Relaxed crystal structures

Ni5Sb2 (C2/m), relaxed in r2SCAN:
{"group": "C2/m", "cell": {"a": 12.844, "b": 5.397, "c": 6.078, "beta": 117.94}, "sites": [["Ni", "4g", 0, 0.249, 0], ["Ni", "4i", 0.1036, 0, 0.4039], ["Ni", "4i", 0.3735, 0, 0.1519], ["Ni", "8j", 0.23, 0.2492, 0.2566], ["Sb", "4i", 0.1261, 0, 0.8487], ["Sb", "4i", 0.3955, 0, 0.599]]}

V2NiSb6 (I4/m), relaxed in r2SCAN:
{"group": "I4/m", "cell": {"a": 6.562, "c": 17.119}, "sites": [["Ni", "4e", 0, 0, 0.0723], ["V", "4e", 0, 0, 0.2427], ["V", "4e", 0, 0, 0.412], ["Sb", "8h", 0.3396, 0.1611, 0], ["Sb", "16i", 0.1588, 0.3423, 0.1694]]}

Cr2NiSb3 (R32), relaxed in r2SCAN:
{"group": "R32", "cell": {"a": 7.104, "c": 16.206}, "sites": [["Ni", "6c", 0, 0, 0.085], ["Cr", "6c", 0, 0, 0.2518], ["Cr", "6c", 0, 0, 0.416], ["Sb", "9d", 0.3152, 0, 0], ["Sb", "9e", 0.6598, 0, 0.5]]}

Cr7Ni2Sb8 (Cm), relaxed in r2SCAN:
{"group": "Cm", "cell": {"a": 12.018, "b": 8.1, "c": 9.235, "beta": 130.72}, "sites": [["Ni", "2a", 0.011, 0, 0.012], ["Ni", "2a", 0.2692, 0, 0.3509], ["Cr", "2a", 0.2643, 0, 0.0281], ["Cr", "2a", 0.5088, 0, 0.0192], ["Cr", "2a", 0.7754, 0, 0.0208], ["Cr", "4b", 0.2692, 0.2578, 0.5275], ["Cr", "4b", 0.5149, 0.2456, 0.5194], ["Sb", "2a", 0.0584, 0, 0.3542], ["Sb", "2a", 0.5596, 0, 0.3542], ["Sb", "4b", 0.3123, 0.2526, 0.8577], ["Sb", "2a", 0.4817, 0, 0.7018], ["Sb", "2a", 0.9797, 0, 0.6937], ["Sb", "4b", 0.2159, 0.2607, 0.1775]]}

V7Ni2Sb8 (Cm), relaxed in r2SCAN:
{"group": "Cm", "cell": {"a": 11.558, "b": 8.356, "c": 9.097, "beta": 129.69}, "sites": [["Ni", "2a", 0.011, 0, 0.012], ["Ni", "2a", 0.2788, 0, 0.3531], ["V", "2a", 0.2709, 0, 0.0402], ["V", "2a", 0.5135, 0, 0.0234], ["V", "2a", 0.7723, 0, 0.0268], ["V", "4b", 0.2706, 0.2496, 0.5311], ["V", "4b", 0.5129, 0.2446, 0.5197], ["Sb", "2a", 0.0607, 0, 0.3646], ["Sb", "2a", 0.5689, 0, 0.3695], ["Sb", "4b", 0.3185, 0.2534, 0.8712], ["Sb", "2a", 0.4832, 0, 0.7025], ["Sb", "2a", 0.9826, 0, 0.694], ["Sb", "4b", 0.209, 0.2549, 0.176]]}

Ti7Ni2Sb8 (Cm), relaxed in r2SCAN:
{"group": "Cm", "cell": {"a": 12.284, "b": 8.197, "c": 9.287, "beta": 131.3}, "sites": [["Ni", "2a", 0.011, 0, 0.012], ["Ni", "2a", 0.2698, 0, 0.3617], ["Ti", "2a", 0.28, 0, 0.0415], ["Ti", "2a", 0.5208, 0, 0.0336], ["Ti", "2a", 0.78, 0, 0.041], ["Ti", "4b", 0.2787, 0.2551, 0.5399], ["Ti", "4b", 0.5239, 0.2508, 0.532], ["Sb", "2a", 0.0671, 0, 0.3655], ["Sb", "2a", 0.5724, 0, 0.3746], ["Sb", "4b", 0.3236, 0.2544, 0.8747], ["Sb", "2a", 0.4896, 0, 0.7106], ["Sb", "2a", 0.9893, 0, 0.7095], ["Sb", "4b", 0.2238, 0.2563, 0.1904]]}

Ti4NiSb4 (C2/m), relaxed in r2SCAN:
{"group": "C2/m", "cell": {"a": 12.387, "b": 8.229, "c": 9.455, "beta": 131.15}, "sites": [["Ni", "4i", 0.0029, 0, 0.1703], ["Ti", "4g", 0, 0.262, 0], ["Ti", "4e", 0.25, 0.25, 0], ["Ti", "4i", 0.2513, 0, 0.5111], ["Ti", "2c", 0, 0, 0.5], ["Ti", "2d", 0, 0.5, 0.5], ["Sb", "4i", 0.2126, 0, 0.1759], ["Sb", "4i", 0.7107, 0, 0.1648], ["Sb", "8j", 0.0435, 0.2585, 0.3382]]}

Cr7Ni2Sb8 (P1), relaxed in r2SCAN:
{"group": "P1", "cell": {"a": 7.015, "b": 8.088, "c": 7.249, "alpha": 105.94, "beta": 118.98, "gamma": 90.34}, "sites": [["Ni", "1a", 0, 0, 0], ["Ni", "1a", 0.2576, 0.3002, 0.1819], ["Cr", "1a", 0.5072, 0.2563, -0.0023], ["Cr", "1a", 0, 0.5165, 0.0019], ["Cr", "1a", 0.5038, 0.7545, -0.0051], ["Cr", "1a", 0.255, 0.133, 0.4969], ["Cr", "1a", 0.7453, 0.382, 0.505], ["Cr", "1a", 0.2578, 0.6341, 0.4997], ["Cr", "1a", 0.7633, 0.8885, 0.5171], ["Sb", "1a", 0.0458, 0.1959, 0.7569], ["Sb", "1a", 0.5457, 0.4469, 0.7562], ["Sb", "1a", 0.048, 0.7001, 0.7545], ["Sb", "1a", 0.5578, 0.9487, 0.7619], ["Sb", "1a", 0.472, 0.5812, 0.2544], ["Sb", "1a", 0.9628, 0.8255, 0.2499], ["Sb", "1a", 0.4595, 0.0538, 0.2434], ["Sb", "1a", 0.9497, 0.3195, 0.2565]]}

Cr4NiSb5 (C2), relaxed in r2SCAN:
{"group": "C2", "cell": {"a": 12.399, "b": 6.998, "c": 9.889, "beta": 107.63}, "sites": [["Ni", "4c", 0.8984, 0, 0.0504], ["Cr", "4c", 0.6997, -0.0004, 0.1495], ["Cr", "4c", 0.4977, 0.0008, 0.2451], ["Cr", "4c", 0.2984, 0.0002, 0.3468], ["Cr", "4c", 0.0996, 0.0009, 0.4493], ["Sb", "2a", 0, 0.3107, 0], ["Sb", "4c", 0.5948, 0.3381, 0.1867], ["Sb", "4c", 0.199, 0.3327, 0.3996], ["Sb", "4c", 0.7966, 0.6751, 0.0938], ["Sb", "4c", 0.4, 0.6665, 0.2923], ["Sb", "2b", 0, 0.6679, 0.5]]}

Mn4NiSb5 (P-6m2), relaxed in r2SCAN:
{"group": "P-6m2", "cell": {"a": 4.106, "c": 28.359}, "sites": [["Ni", "2g", 0, 0, 0.0454], ["Mn", "2g", 0, 0, 0.1378], ["Mn", "2g", 0, 0, 0.2416], ["Mn", "2g", 0, 0, 0.3448], ["Mn", "2g", 0, 0, 0.4482], ["Sb", "1c", "1/3", "2/3", 0], ["Sb", "2i", "2/3", "1/3", 0.0843], ["Sb", "2h", "1/3", "2/3", 0.1896], ["Sb", "2i", "2/3", "1/3", 0.293], ["Sb", "2h", "1/3", "2/3", 0.3964], ["Sb", "1f", "2/3", "1/3", 0.5]]}
